Relaxed point defects in Ge3As4 (P-43m)

Each is one defect in a periodic cell, named by the atoms that it adds and removes. Nearby atoms may have rearranged, and its site needn't be the most stable one. Unless it was free, the lattice is the bulk crystal's, which may come from another functional.

One As vacancy (As31Ge24, charge -3), relaxed in r2SCAN:
55
Lattice="10.9262 0 0 0 10.9262 0 0 0 10.9262" pbc="T T T"
Ge 8.214 2.771 0.002
Ge 2.759 8.207 0.005
Ge 2.411 2.467 0.223
As 4.155 4.105 1.141
As 6.723 1.215 1.215
As 9.761 4.192 1.238
As 1.256 6.656 1.219
As 6.726 6.678 1.222
As 9.765 9.712 1.242
As 4.192 9.696 1.29
Ge 2.395 0.222 2.476
Ge 0.332 2.504 2.497
Ge 5.444 2.731 2.731
Ge 2.755 5.396 2.732
Ge 8.209 5.389 2.714
Ge 5.478 8.213 2.725
Ge 8.218 0.003 2.766
Ge 0.051 8.201 2.774
As 4.148 1.145 4.102
As 9.767 1.245 4.179
As 1.162 4.227 4.222
As 4.277 6.655 4.215
As 9.71 6.655 4.218
As 6.608 4.306 4.304
As 1.162 9.773 4.315
As 6.613 9.789 4.306
Ge 2.752 2.737 5.395
Ge 8.215 2.717 5.384
Ge 2.72 8.197 5.413
Ge 8.203 8.225 5.434
As 4.273 4.224 6.65
As 1.256 1.22 6.655
As 6.731 1.228 6.677
As 9.717 4.218 6.654
As 1.25 6.652 6.657
As 6.734 6.701 6.703
As 4.261 9.676 6.662
As 9.726 9.719 6.688
Ge 2.765 0.007 8.2
Ge 5.478 2.732 8.204
Ge 0.054 2.773 8.202
Ge 2.722 5.413 8.203
Ge 8.209 5.434 8.224
Ge 0.049 8.211 8.204
Ge 5.505 8.242 8.237
Ge 8.199 10.922 8.247
As 9.76 1.244 9.713
As 4.204 1.287 9.687
As 4.261 6.671 9.676
As 9.729 6.697 9.712
As 1.17 4.305 9.78
As 6.612 4.309 9.785
As 1.208 9.779 9.772
As 6.589 9.84 9.839
Ge 8.199 8.247 10.922

One As vacancy (As31Ge24, charge +1), loosely relaxed in r2SCAN:
55
Lattice="10.9262 0 0 0 10.9262 0 0 0 10.9262" pbc="T T T"
Ge 2.49 2.764 0.087
As 6.779 1.211 1.209
As 4.157 4.15 1.222
As 9.863 4.157 1.17
As 6.663 6.628 1.221
As 1.284 6.701 1.224
As 9.717 9.642 1.187
As 4.195 9.79 1.252
Ge 0.481 2.424 2.411
Ge 5.526 2.719 2.72
Ge 8.226 5.364 2.694
Ge 0.007 8.179 2.744
Ge 5.462 8.247 2.748
Ge 8.252 10.878 2.75
Ge 2.495 0.088 2.761
Ge 2.766 5.49 2.767
As 4.157 1.222 4.15
As 9.871 1.175 4.145
As 1.211 4.101 4.097
As 9.718 6.625 4.203
As 6.633 4.289 4.289
As 4.271 6.714 4.273
As 6.655 9.781 4.328
As 0.999 9.768 4.375
Ge 8.229 2.693 5.359
Ge 8.212 8.177 5.42
Ge 2.765 2.768 5.488
Ge 2.713 8.247 5.455
As 6.667 1.22 6.627
As 9.717 4.205 6.621
As 1.279 1.227 6.697
As 4.27 4.274 6.712
As 1.236 6.737 6.733
As 6.714 6.676 6.673
As 4.259 9.723 6.68
As 9.713 9.678 6.684
Ge 0.006 2.748 8.177
Ge 5.459 2.746 8.246
Ge 8.209 5.419 8.173
Ge 2.713 5.459 8.244
Ge 0.046 8.242 8.246
Ge 5.484 8.197 8.192
Ge 2.739 10.912 8.247
Ge 8.145 10.889 8.182
As 9.717 1.192 9.642
As 4.26 6.686 9.716
As 9.711 6.677 9.678
As 4.19 1.251 9.789
As 6.651 4.329 9.776
As 0.999 4.382 9.762
As 1.154 9.809 9.809
As 6.567 9.778 9.776
Ge 8.25 2.754 10.877
Ge 8.144 8.179 10.889
Ge 2.743 8.251 10.911

One As vacancy (As31Ge24, charge -1), relaxed in r2SCAN:
55
Lattice="10.9262 0 0 0 10.9262 0 0 0 10.9262" pbc="T T T"
Ge 2.549 2.368 0.284
As 6.732 1.219 1.217
As 4.128 4.05 1.207
As 1.276 6.668 1.219
As 6.686 6.663 1.233
As 4.251 9.701 1.197
As 9.731 9.691 1.201
As 9.748 4.208 1.251
Ge 2.542 0.291 2.364
Ge 0.272 2.569 2.569
Ge 8.194 5.416 2.735
Ge 0.033 8.209 2.727
Ge 5.481 8.23 2.735
Ge 5.532 2.756 2.759
Ge 2.742 5.427 2.765
Ge 8.22 10.917 2.755
As 4.121 1.206 4.048
As 9.748 1.252 4.204
As 4.271 6.691 4.233
As 9.731 6.669 4.211
As 1.086 9.871 4.216
As 1.15 4.264 4.264
As 6.604 4.346 4.344
As 6.625 9.788 4.313
Ge 8.195 2.737 5.413
Ge 2.739 2.765 5.429
Ge 8.217 8.214 5.423
Ge 2.707 8.261 5.372
As 4.262 9.696 6.64
As 1.273 1.217 6.668
As 6.691 1.236 6.664
As 4.268 4.239 6.687
As 9.734 4.211 6.666
As 1.25 6.712 6.703
As 6.748 6.689 6.689
As 9.748 9.699 6.668
Ge 0.034 2.728 8.209
Ge 5.48 2.74 8.223
Ge 8.221 5.423 8.213
Ge 0.054 8.229 8.224
Ge 5.475 8.199 8.197
Ge 2.758 10.902 8.204
Ge 8.182 10.905 8.193
Ge 2.703 5.378 8.254
As 4.256 1.201 9.696
As 9.728 1.204 9.691
As 4.26 6.642 9.689
As 9.752 6.669 9.695
As 6.626 4.315 9.784
As 1.188 9.793 9.79
As 6.588 9.782 9.783
As 1.087 4.221 9.867
Ge 8.219 2.758 10.917
Ge 2.757 8.206 10.898
Ge 8.184 8.191 10.906

One As vacancy (As31Ge24, charge -2, atomic moments summing to 0.6 μB), loosely relaxed in r2SCAN:
55
Lattice="10.9262 0 0 0 10.9262 0 0 0 10.9262" pbc="T T T"
Ge 2.487 2.411 0.265
As 6.727 1.219 1.218
As 4.143 4.08 1.176
As 9.754 4.199 1.243
As 1.269 6.658 1.217
As 6.705 6.669 1.227
As 4.231 9.695 1.239
As 9.748 9.7 1.219
Ge 2.478 0.269 2.403
Ge 0.288 2.548 2.546
Ge 5.486 2.745 2.745
Ge 8.199 5.398 2.724
Ge 0.042 8.201 2.744
Ge 5.478 8.216 2.73
Ge 2.748 5.412 2.752
Ge 8.219 10.922 2.759
As 4.135 1.175 4.073
As 9.756 1.245 4.196
As 4.27 6.676 4.229
As 9.719 6.661 4.208
As 1.153 4.253 4.252
As 6.602 4.325 4.324
As 1.12 9.822 4.257
As 6.621 9.785 4.308
Ge 8.201 2.726 5.396
Ge 2.746 2.751 5.411
Ge 2.711 8.237 5.393
Ge 8.214 8.22 5.43
As 1.268 1.216 6.659
As 6.708 1.23 6.669
As 4.269 4.231 6.672
As 9.722 4.211 6.658
As 1.255 6.691 6.686
As 6.744 6.697 6.699
As 4.262 9.69 6.652
As 9.741 9.71 6.681
Ge 0.043 2.747 8.199
Ge 5.479 2.734 8.213
Ge 2.71 5.396 8.231
Ge 8.218 5.429 8.219
Ge 0.053 8.221 8.216
Ge 5.486 8.221 8.218
Ge 2.762 10.919 8.205
Ge 8.189 10.912 8.22
As 4.235 1.242 9.692
As 9.747 1.222 9.698
As 4.26 6.655 9.684
As 9.743 6.684 9.705
As 1.124 4.26 9.818
As 6.621 4.31 9.784
As 1.199 9.787 9.785
As 6.585 9.814 9.814
Ge 8.219 2.76 10.92
Ge 2.76 8.206 10.916
Ge 8.189 8.219 10.912

One Ge vacancy (As32Ge23, charge -2), loosely relaxed in r2SCAN:
55
Lattice="10.9262 0 0 0 10.9262 0 0 0 10.9262" pbc="T T T"
Ge 2.7 2.695 0.009
Ge 8.195 2.675 0.049
Ge 2.671 8.226 0.007
As 1.241 1.19 1.185
As 6.609 1.163 1.164
As 4.249 4.226 1.199
As 1.239 6.617 1.234
As 6.722 6.646 1.199
As 4.254 9.693 1.201
As 9.721 9.664 1.185
As 9.749 3.588 1.782
Ge 2.698 0.011 2.69
Ge 8.213 0.068 2.673
Ge 5.456 2.743 2.744
Ge 8.173 5.356 2.748
Ge 0.017 8.176 2.734
Ge 5.574 8.262 2.723
Ge 2.755 5.438 2.791
As 9.781 1.809 3.565
As 4.241 1.2 4.225
As 9.7 6.639 4.215
As 4.31 6.752 4.174
As 6.554 4.338 4.334
As 1.146 9.78 4.276
As 6.695 9.843 4.329
As 1.262 4.422 4.409
Ge 8.193 2.76 5.343
Ge 2.744 2.795 5.428
Ge 2.694 8.169 5.391
Ge 8.208 8.202 5.432
As 1.232 1.237 6.615
As 6.732 1.209 6.624
As 9.714 4.227 6.641
As 1.201 6.557 6.552
As 4.3 4.18 6.737
As 6.703 6.676 6.675
As 4.172 9.664 6.68
As 9.738 9.671 6.658
Ge 2.668 0.009 8.22
Ge 0.017 2.737 8.18
Ge 5.572 2.728 8.239
Ge 2.691 5.396 8.163
Ge 8.209 5.433 8.198
Ge 0.128 8.202 8.201
Ge 5.449 8.203 8.199
Ge 8.19 10.876 8.166
As 4.253 1.209 9.677
As 9.71 1.186 9.657
As 4.17 6.684 9.659
As 9.734 6.662 9.672
As 1.148 4.282 9.78
As 6.685 4.33 9.826
As 6.597 9.777 9.768
As 1.098 9.879 9.876
Ge 8.193 8.181 10.873

One interstitial As atom (As33Ge24, charge +1), loosely relaxed in r2SCAN:
57
Lattice="10.9262 0 0 0 10.9262 0 0 0 10.9262" pbc="T T T"
As 10.328 0.716 1.095
As 6.707 1.182 1.188
As 4.372 4.299 1.208
As 9.783 4.26 1.19
As 1.296 6.645 1.174
As 6.657 6.596 1.202
As 4.328 9.68 1.174
As 9.49 9.429 1.426
As 1.583 1.523 1.487
Ge 5.542 2.749 2.717
Ge 8.215 5.44 2.711
Ge 2.781 5.451 2.743
Ge 5.509 8.182 2.737
Ge 0.152 8.126 2.789
Ge 2.864 10.814 2.817
Ge 8.071 0.016 2.877
Ge 0.008 2.924 2.9
As 4.367 1.213 4.245
As 9.757 1.215 4.244
As 9.765 6.623 4.22
As 4.266 6.7 4.233
As 6.652 4.319 4.277
As 1.13 9.828 4.306
As 1.203 4.444 4.398
As 6.539 9.748 4.372
Ge 2.779 2.759 5.428
Ge 2.726 8.241 5.444
Ge 8.214 8.186 5.421
Ge 8.201 2.758 5.455
As 6.675 1.192 6.602
As 9.781 4.258 6.624
As 9.759 9.662 6.648
As 1.306 1.2 6.65
As 4.312 4.226 6.67
As 6.749 6.638 6.652
As 1.278 6.683 6.683
As 4.291 9.679 6.677
Ge 0.118 2.796 8.132
Ge 8.14 10.851 8.112
Ge 5.533 2.727 8.174
Ge 8.242 5.426 8.177
Ge 2.781 5.46 8.184
Ge 0.059 8.207 8.201
Ge 5.507 8.164 8.166
Ge 2.768 10.896 8.199
As 9.701 1.243 9.535
As 4.332 1.18 9.668
As 6.648 4.31 9.729
As 1.168 4.373 9.724
As 9.776 6.643 9.666
As 4.309 6.658 9.674
As 6.575 9.776 9.706
As 1.197 9.772 9.755
Ge 2.872 2.865 10.781
Ge 8.094 8.101 10.787
Ge 8.202 2.762 10.899
Ge 2.771 8.203 10.873

One interstitial As atom (As33Ge24, charge +3), loosely relaxed in r2SCAN:
57
Lattice="10.9262 0 0 0 10.9262 0 0 0 10.9262" pbc="T T T"
Ge 8.135 2.793 0.012
As 10.78 0.147 0.148
Ge 2.77 8.154 0.071
As 6.708 1.189 1.189
As 9.734 4.224 1.191
As 4.366 4.293 1.204
As 1.243 6.624 1.208
As 6.63 6.562 1.204
As 4.299 9.684 1.206
As 1.593 1.45 1.442
As 9.481 9.328 1.442
Ge 5.515 2.739 2.739
Ge 2.759 5.422 2.74
Ge 8.183 5.414 2.741
Ge 5.503 8.17 2.74
Ge 8.137 0.008 2.789
Ge 10.914 2.796 2.79
Ge 0.096 8.069 2.856
Ge 2.852 10.829 2.853
As 9.737 1.191 4.214
As 4.247 6.681 4.238
As 4.358 1.205 4.288
As 1.169 4.33 4.326
As 6.624 4.3 4.304
As 9.719 6.565 4.294
As 1.137 9.788 4.343
As 6.598 9.759 4.324
Ge 2.758 2.745 5.421
Ge 8.188 2.736 5.413
Ge 8.179 8.168 5.421
Ge 2.72 8.21 5.456
As 1.244 1.211 6.623
As 6.639 1.201 6.571
As 9.722 4.291 6.564
As 9.716 9.68 6.623
As 4.25 4.241 6.677
As 1.244 6.674 6.671
As 6.681 6.679 6.678
As 4.255 9.688 6.673
Ge 0.1 2.857 8.071
Ge 10.852 8.151 8.15
Ge 8.076 10.826 8.076
Ge 2.772 0.074 8.151
Ge 5.504 2.741 8.167
Ge 8.181 5.421 8.165
Ge 2.721 5.46 8.207
Ge 5.47 8.211 8.209
As 9.486 1.447 9.337
As 1.299 9.626 9.622
As 4.3 1.209 9.681
As 9.715 6.623 9.678
As 4.253 6.677 9.684
As 1.142 4.347 9.786
As 6.599 4.325 9.756
As 6.585 9.787 9.792
Ge 2.858 2.858 10.827
Ge 8.07 8.066 10.829

One interstitial As atom (As33Ge24, charge -1), loosely relaxed in r2SCAN:
57
Lattice="10.9262 0 0 0 10.9262 0 0 0 10.9262" pbc="T T T"
Ge 8.081 8.131 0.009
As 2.093 0.773 0.767
As 6.75 1.201 1.201
As 10.794 1.178 1.178
As 4.403 4.312 1.224
As 6.572 6.549 1.191
As 1.3 6.673 1.197
As 9.687 9.622 1.204
As 9.65 4.35 1.289
As 4.396 9.6 1.268
Ge 5.54 2.736 2.737
Ge 2.771 5.43 2.743
Ge 0.066 8.196 2.735
Ge 8.097 5.489 2.757
Ge 5.53 8.108 2.779
Ge 8.218 10.91 2.788
Ge 10.802 2.877 2.873
Ge 2.915 10.813 2.861
As 9.732 6.661 4.193
As 4.399 1.223 4.311
As 9.651 1.295 4.347
As 1.199 4.332 4.33
As 6.572 4.327 4.324
As 4.218 6.688 4.279
As 6.655 9.715 4.294
As 1.117 9.809 4.302
Ge 2.769 2.744 5.43
Ge 8.235 8.197 5.442
Ge 8.099 2.764 5.486
Ge 2.665 8.226 5.457
As 6.575 1.197 6.546
As 6.749 6.647 6.648
As 1.298 1.198 6.672
As 9.736 4.195 6.662
As 4.216 4.282 6.683
As 1.19 6.681 6.679
As 4.263 9.653 6.663
As 9.716 9.695 6.67
Ge 8.082 0.012 8.128
Ge 5.531 2.784 8.102
Ge 2.805 0.001 8.21
Ge 0.066 2.735 8.198
Ge 8.236 5.441 8.197
Ge 2.662 5.458 8.224
Ge 5.499 8.168 8.17
Ge 10.922 8.221 8.217
As 9.686 1.206 9.624
As 4.397 1.274 9.596
As 6.654 4.297 9.713
As 4.262 6.66 9.652
As 9.717 6.673 9.692
As 6.573 9.736 9.732
As 1.115 4.305 9.81
As 1.222 9.774 9.772
Ge 2.917 2.867 10.81
Ge 8.216 2.79 10.909
Ge 2.806 8.212 10.923

One interstitial As atom (As33Ge24, charge -3), loosely relaxed in r2SCAN:
57
Lattice="10.9262 0 0 0 10.9262 0 0 0 10.9262" pbc="T T T"
Ge 8.164 8.223 0.03
As 4.609 0.851 0.846
As 1.212 1.187 1.189
As 6.986 1.223 1.224
As 4.273 4.249 1.188
As 9.863 4.339 1.222
As 1.122 6.524 1.221
As 4.239 9.4 1.222
As 6.71 6.647 1.254
As 9.741 9.676 1.254
Ge 0.048 2.737 2.737
Ge 2.723 5.414 2.737
Ge 5.522 2.75 2.751
Ge 8.223 5.444 2.755
Ge 0.017 8.164 2.755
Ge 2.711 10.864 2.751
Ge 5.517 8.114 2.919
Ge 8.273 10.87 2.919
As 4.273 1.187 4.25
As 9.865 1.219 4.338
As 1.186 4.275 4.277
As 6.668 4.316 4.318
As 4.243 6.521 4.338
As 9.692 6.695 4.272
As 1.145 9.719 4.318
As 6.601 9.787 4.401
Ge 2.724 2.735 5.414
Ge 8.225 2.754 5.443
Ge 2.707 8.16 5.442
Ge 8.157 8.229 5.491
As 1.127 1.216 6.526
As 4.243 4.333 6.526
As 6.714 1.251 6.647
As 4.209 9.672 6.646
As 9.692 4.27 6.696
As 1.191 6.694 6.696
As 6.674 6.691 6.694
As 9.696 9.711 6.694
Ge 5.523 2.915 8.116
Ge 2.546 10.864 8.116
Ge 8.166 0.026 8.223
Ge 0.02 2.755 8.162
Ge 2.707 5.441 8.162
Ge 8.158 5.489 8.232
Ge 5.433 8.22 8.223
Ge 10.897 8.228 8.233
As 4.237 1.224 9.4
As 9.741 1.254 9.675
As 1.14 4.321 9.72
As 4.207 6.646 9.676
As 9.695 6.691 9.716
As 6.599 4.4 9.79
As 1.06 9.788 9.79
As 6.62 9.766 9.766
Ge 2.706 2.754 10.864
Ge 8.274 2.917 10.87
Ge 2.543 8.114 10.87

One interstitial As atom (As33Ge24, charge +2, atomic moments summing to 0.5 μB), loosely relaxed in r2SCAN:
57
Lattice="10.9262 0 0 0 10.9262 0 0 0 10.9262" pbc="T T T"
Ge 8.131 2.836 0.017
As 10.254 0.729 0.864
As 6.7 1.192 1.2
As 4.35 4.271 1.209
As 9.775 4.268 1.2
As 1.295 6.643 1.167
As 6.694 6.617 1.207
As 4.326 9.677 1.168
As 1.54 1.482 1.463
As 9.493 9.435 1.45
Ge 5.525 2.747 2.738
Ge 2.775 5.445 2.738
Ge 8.22 5.445 2.739
Ge 5.523 8.194 2.735
Ge 0.17 8.115 2.799
Ge 2.853 10.795 2.806
Ge 8.085 0.04 2.877
Ge 0.001 2.889 2.881
As 4.329 1.21 4.246
As 9.759 6.642 4.242
As 4.292 6.678 4.214
As 9.761 1.21 4.259
As 6.648 4.318 4.3
As 1.169 9.793 4.334
As 1.197 4.419 4.385
As 6.551 9.769 4.379
Ge 2.765 2.756 5.437
Ge 2.766 8.204 5.45
Ge 8.213 8.204 5.435
Ge 8.214 2.756 5.457
As 1.299 1.178 6.647
As 6.705 1.196 6.63
As 9.774 4.259 6.637
As 9.79 9.666 6.646
As 4.309 4.222 6.666
As 1.295 6.663 6.674
As 6.747 6.657 6.663
As 4.305 9.674 6.675
Ge 0.162 2.806 8.117
Ge 8.154 10.801 8.111
Ge 5.53 2.734 8.184
Ge 8.235 5.438 8.186
Ge 2.789 5.455 8.191
Ge 0.083 8.191 8.189
Ge 5.511 8.174 8.188
Ge 2.778 10.887 8.19
As 9.586 1.374 9.481
As 4.332 1.172 9.664
As 6.602 4.363 9.738
As 9.798 6.638 9.663
As 4.306 6.662 9.687
As 1.206 9.762 9.736
As 6.6 9.774 9.748
As 1.187 4.362 9.752
Ge 2.87 2.829 10.786
Ge 8.137 8.098 10.785
Ge 2.768 8.203 10.872

One interstitial As atom (As33Ge24, charge +4, atomic moments summing to 0.6 μB), relaxed in r2SCAN:
57
Lattice="10.9262 0 0 0 10.9262 0 0 0 10.9262" pbc="T T T"
As 10.906 0.02 0.02
Ge 8.099 2.828 0.099
Ge 2.835 8.092 0.065
As 6.655 1.213 1.212
As 4.294 4.253 1.209
As 9.714 4.271 1.212
As 1.231 6.63 1.187
As 6.674 6.632 1.209
As 4.297 9.695 1.187
As 1.475 1.459 1.457
As 9.468 9.451 1.457
Ge 2.728 5.426 2.736
Ge 5.5 8.199 2.736
Ge 8.095 0.1 2.829
Ge 5.481 2.765 2.763
Ge 10.826 2.831 2.829
Ge 8.161 5.445 2.763
Ge 0.118 8.117 2.821
Ge 2.809 10.809 2.821
As 4.292 1.211 4.249
As 9.715 6.634 4.248
As 4.262 6.664 4.203
As 9.712 1.214 4.268
As 1.145 4.341 4.338
As 6.593 4.333 4.334
As 6.585 9.782 4.339
As 1.143 9.784 4.352
Ge 2.73 2.74 5.423
Ge 8.163 2.764 5.447
Ge 2.739 8.188 5.42
Ge 8.186 8.197 5.423
As 1.234 1.19 6.626
As 6.676 1.209 6.635
As 9.718 4.251 6.635
As 1.278 6.624 6.624
As 4.302 9.648 6.624
As 9.737 9.693 6.626
As 4.265 4.207 6.663
As 6.72 6.662 6.663
Ge 2.836 0.068 8.088
Ge 0.121 2.822 8.116
Ge 10.859 8.09 8.088
Ge 8.105 10.806 8.116
Ge 5.502 2.739 8.198
Ge 2.739 5.42 8.187
Ge 8.188 5.424 8.198
Ge 5.506 8.188 8.187
As 9.472 1.455 9.449
As 1.422 9.505 9.5
As 4.3 6.626 9.647
As 4.297 1.189 9.692
As 9.737 6.629 9.692
As 6.588 4.338 9.783
As 1.144 4.352 9.784
As 6.575 9.783 9.784
Ge 2.811 2.823 10.808
Ge 8.104 8.115 10.808

One interstitial As atom (As33Ge24, charge -2, atomic moments summing to 0.5 μB), relaxed in r2SCAN:
57
Lattice="10.9262 0 0 0 10.9262 0 0 0 10.9262" pbc="T T T"
As 4.61 0.85 0.838
As 1.222 1.179 1.184
As 4.282 4.238 1.184
As 9.835 4.311 1.207
As 1.15 6.552 1.207
As 6.713 6.646 1.224
As 9.74 9.674 1.223
As 6.96 1.317 1.311
As 4.144 9.427 1.311
Ge 0.031 2.733 2.736
Ge 2.728 5.429 2.736
Ge 8.217 5.44 2.747
Ge 0.02 8.169 2.746
Ge 5.509 2.805 2.804
Ge 2.655 10.878 2.804
Ge 5.545 8.116 2.89
Ge 8.27 10.84 2.889
As 4.281 1.179 4.234
As 9.709 6.677 4.249
As 9.829 1.202 4.308
As 1.181 4.28 4.282
As 4.258 6.557 4.31
As 6.661 4.352 4.356
As 1.107 9.725 4.355
As 6.602 9.784 4.398
Ge 2.729 2.731 5.424
Ge 8.216 2.743 5.442
Ge 2.717 8.171 5.443
Ge 8.175 8.211 5.477
As 1.161 1.199 6.558
As 6.714 1.217 6.65
As 4.261 4.299 6.557
As 9.711 4.245 6.679
As 1.216 6.676 6.679
As 6.689 6.676 6.68
As 4.244 9.673 6.651
As 9.711 9.698 6.679
Ge 5.552 2.886 8.12
Ge 2.576 10.835 8.12
Ge 0.023 2.743 8.168
Ge 2.718 5.437 8.168
Ge 8.175 5.474 8.214
Ge 5.467 8.208 8.214
Ge 10.912 8.211 8.214
Ge 8.179 10.921 8.213
As 4.125 1.337 9.433
As 9.741 1.224 9.675
As 1.098 4.363 9.722
As 4.237 6.645 9.674
As 9.709 6.677 9.7
As 6.599 4.399 9.789
As 1.061 9.788 9.789
As 6.624 9.764 9.765
Ge 8.274 2.894 10.842
Ge 2.567 8.113 10.841
Ge 2.64 2.821 10.891
Ge 8.175 8.211 10.924

One interstitial Ge atom (As32Ge25, charge +4), relaxed in r2SCAN:
57
Lattice="10.9262 0 0 0 10.9262 0 0 0 10.9262" pbc="T T T"
Ge 5.42 0.015 0.014
Ge 2.592 2.839 0.122
Ge 8.259 8.099 0.063
As 1.149 1.224 1.232
As 9.685 4.233 1.217
As 4.206 4.288 1.226
As 6.66 6.64 1.194
As 1.198 6.683 1.212
As 9.718 9.704 1.191
As 6.814 1.429 1.426
As 4.011 9.549 1.428
Ge 8.148 5.432 2.75
Ge 0.007 8.223 2.748
Ge 2.597 0.12 2.846
Ge 5.319 2.848 2.841
Ge 10.894 2.772 2.778
Ge 2.656 5.468 2.771
Ge 5.552 8.154 2.804
Ge 8.202 10.809 2.802
As 9.679 1.213 4.235
As 4.216 6.677 4.232
As 9.697 6.673 4.204
As 4.213 1.232 4.286
As 1.086 4.35 4.351
As 6.564 4.356 4.354
As 1.084 9.801 4.357
As 6.572 9.787 4.364
Ge 8.143 2.749 5.432
Ge 2.684 8.214 5.433
Ge 8.171 8.191 5.429
Ge 2.663 2.776 5.47
As 6.659 1.191 6.642
As 6.701 6.635 6.631
As 4.24 9.703 6.639
As 9.731 9.657 6.634
As 1.201 1.218 6.681
As 4.223 4.235 6.684
As 9.691 4.208 6.668
As 1.228 6.666 6.671
Ge 8.262 0.064 8.101
Ge 5.372 8.105 8.1
Ge 0.006 2.755 8.218
Ge 5.555 2.801 8.158
Ge 2.688 5.433 8.22
Ge 8.167 5.431 8.189
Ge 0.007 8.191 8.193
Ge 2.631 10.807 8.155
As 4.007 1.426 9.545
As 6.835 9.528 9.528
As 9.723 1.196 9.701
As 4.246 6.644 9.703
As 9.727 6.631 9.655
As 1.084 4.356 9.804
As 6.573 4.365 9.79
As 1.071 9.789 9.79
Ge 8.207 2.804 10.808
Ge 2.634 8.157 10.809

One interstitial Ge atom (As32Ge25, charge +2), relaxed in r2SCAN:
57
Lattice="10.9262 0 0 0 10.9262 0 0 0 10.9262" pbc="T T T"
Ge 2.614 2.844 0.014
Ge 4.694 0.766 0.771
As 1.202 1.201 1.203
As 4.256 4.258 1.202
As 9.773 4.266 1.206
As 1.193 6.616 1.206
As 6.722 6.638 1.181
As 9.747 9.665 1.179
As 6.964 1.429 1.431
As 4.033 9.423 1.432
Ge 0.022 2.744 2.748
Ge 2.717 5.441 2.747
Ge 8.201 5.434 2.748
Ge 0.026 8.188 2.747
Ge 2.614 0.012 2.844
Ge 5.448 2.848 2.843
Ge 5.572 8.093 2.811
Ge 8.293 10.815 2.811
As 9.715 6.673 4.228
As 4.259 1.202 4.252
As 9.769 1.206 4.272
As 1.155 4.307 4.309
As 4.255 6.618 4.273
As 6.618 9.769 4.336
As 6.627 4.38 4.378
As 1.08 9.759 4.378
Ge 2.718 2.742 5.438
Ge 8.198 2.749 5.436
Ge 2.71 8.189 5.436
Ge 8.193 8.195 5.463
As 1.194 1.204 6.617
As 6.721 1.18 6.639
As 4.258 4.266 6.617
As 4.279 9.665 6.64
As 9.713 4.231 6.675
As 1.229 6.673 6.675
As 6.697 6.682 6.686
As 9.705 9.692 6.686
Ge 5.573 2.808 8.097
Ge 2.652 10.815 8.097
Ge 0.026 2.748 8.187
Ge 2.714 5.434 8.186
Ge 8.19 5.459 8.2
Ge 0 8.197 8.2
Ge 5.495 8.212 8.21
Ge 8.175 10.892 8.209
As 4.032 1.429 9.427
As 9.747 1.179 9.662
As 4.282 6.64 9.661
As 9.703 6.684 9.694
As 6.616 4.332 9.775
As 1.083 4.378 9.758
As 1.129 9.77 9.775
As 6.61 9.778 9.777
Ge 8.295 2.807 10.817
Ge 2.654 8.093 10.818
Ge 8.175 8.211 10.894

As in place of one Ge atom (As65Ge47, charge +1), relaxed in r2SCAN:
112
Lattice="10.9262 10.9262 0 10.9262 0 -10.9262 0 10.9262 -10.9262" pbc="T T T"
As 12.115 12.137 -20.658
As 15.126 15.155 -20.636
As 17.609 17.615 -20.639
As 20.626 20.613 -20.643
Ge 8.204 10.912 -19.113
As 10.917 13.658 -19.094
Ge 16.384 13.66 -19.116
Ge 19.119 16.388 -19.114
Ge 16.386 19.121 -19.113
As 12.11 9.726 -17.596
As 15.198 12.108 -17.593
As 12.079 15.247 -17.554
As 17.563 15.21 -17.594
As 15.22 17.561 -17.577
As 20.678 17.553 -17.582
As 17.567 20.676 -17.589
As 9.774 12.062 -17.541
Ge 13.657 13.656 -16.403
Ge 19.117 19.112 -16.429
As 12.148 6.688 -15.184
As 9.672 9.701 -15.18
As 15.161 9.7 -15.178
As 6.683 12.152 -15.181
As 12.154 12.158 -15.163
As 17.61 12.159 -15.181
As 9.694 15.165 -15.162
As 15.164 15.169 -15.181
As 20.619 15.165 -15.19
As 12.177 17.619 -15.18
As 17.606 17.619 -15.186
As 15.169 20.629 -15.185
Ge 13.663 5.469 -13.654
Ge 5.46 8.193 -13.653
Ge 10.94 8.201 -13.656
Ge 19.116 10.928 -13.655
Ge 19.114 16.389 -13.663
Ge 16.384 8.193 -13.647
Ge 8.189 10.937 -13.643
Ge 13.665 10.925 -13.643
Ge 5.456 13.658 -13.647
Ge 10.922 13.656 -13.636
Ge 16.389 13.656 -13.646
Ge 13.666 16.387 -13.642
As 12.102 4.281 -12.146
As 15.217 6.635 -12.117
As 9.731 6.651 -12.135
As 6.634 9.749 -12.133
As 17.568 9.746 -12.129
As 12.103 9.753 -12.124
As 4.295 12.085 -12.117
As 9.751 12.096 -12.111
As 15.222 12.1 -12.115
As 20.682 12.1 -12.134
As 6.636 15.208 -12.126
As 12.107 15.212 -12.124
As 17.564 15.223 -12.128
As 9.756 17.554 -12.113
As 15.227 17.558 -12.121
As 12.127 20.656 -12.146
Ge 8.189 8.205 -10.955
Ge 13.663 8.2 -10.958
Ge 8.192 13.657 -10.955
Ge 13.66 13.656 -10.955
Ge 19.132 13.662 -10.978
Ge 13.667 19.108 -10.957
As 9.726 4.261 -9.734
As 6.682 6.693 -9.729
As 12.147 6.707 -9.716
As 4.237 9.703 -9.728
As 9.692 9.711 -9.72
As 15.165 9.705 -9.715
As 6.682 12.156 -9.719
As 12.152 12.158 -9.715
As 17.643 12.166 -9.711
As 9.694 15.162 -9.716
As 15.162 15.164 -9.719
As 12.155 17.611 -9.722
Ge 2.734 5.462 -8.188
Ge 8.198 5.489 -8.186
Ge 13.648 5.486 -8.183
Ge 5.458 8.194 -8.185
Ge 10.92 8.208 -8.189
Ge 2.728 10.912 -8.187
Ge 8.191 10.934 -8.187
Ge 13.661 10.933 -8.189
Ge 10.921 13.656 -8.187
Ge 16.385 13.655 -8.19
Ge 10.924 19.104 -8.189
As 6.66 4.276 -6.678
As 4.293 6.632 -6.66
As 9.748 6.657 -6.657
As 6.636 9.751 -6.67
As 12.107 9.754 -6.667
As 9.751 12.099 -6.658
As 15.221 12.098 -6.657
As 12.106 15.208 -6.67
Ge 8.197 2.734 -5.474
Ge 2.74 8.185 -5.488
Ge 8.184 8.203 -5.489
Ge 13.667 8.203 -5.5
Ge 8.192 13.655 -5.498
Ge 13.661 13.656 -5.498
As 4.235 4.235 -4.256
As 6.684 6.694 -4.253
As 9.696 9.706 -4.259
As 12.154 12.153 -4.262
Ge 2.74 0.004 -2.735
Ge 8.187 5.472 -2.716
Ge 10.905 8.186 -2.731
Ge 10.922 13.656 -2.74
Ge 2.721 2.725 -0.051
Ge 8.191 8.186 -0.032
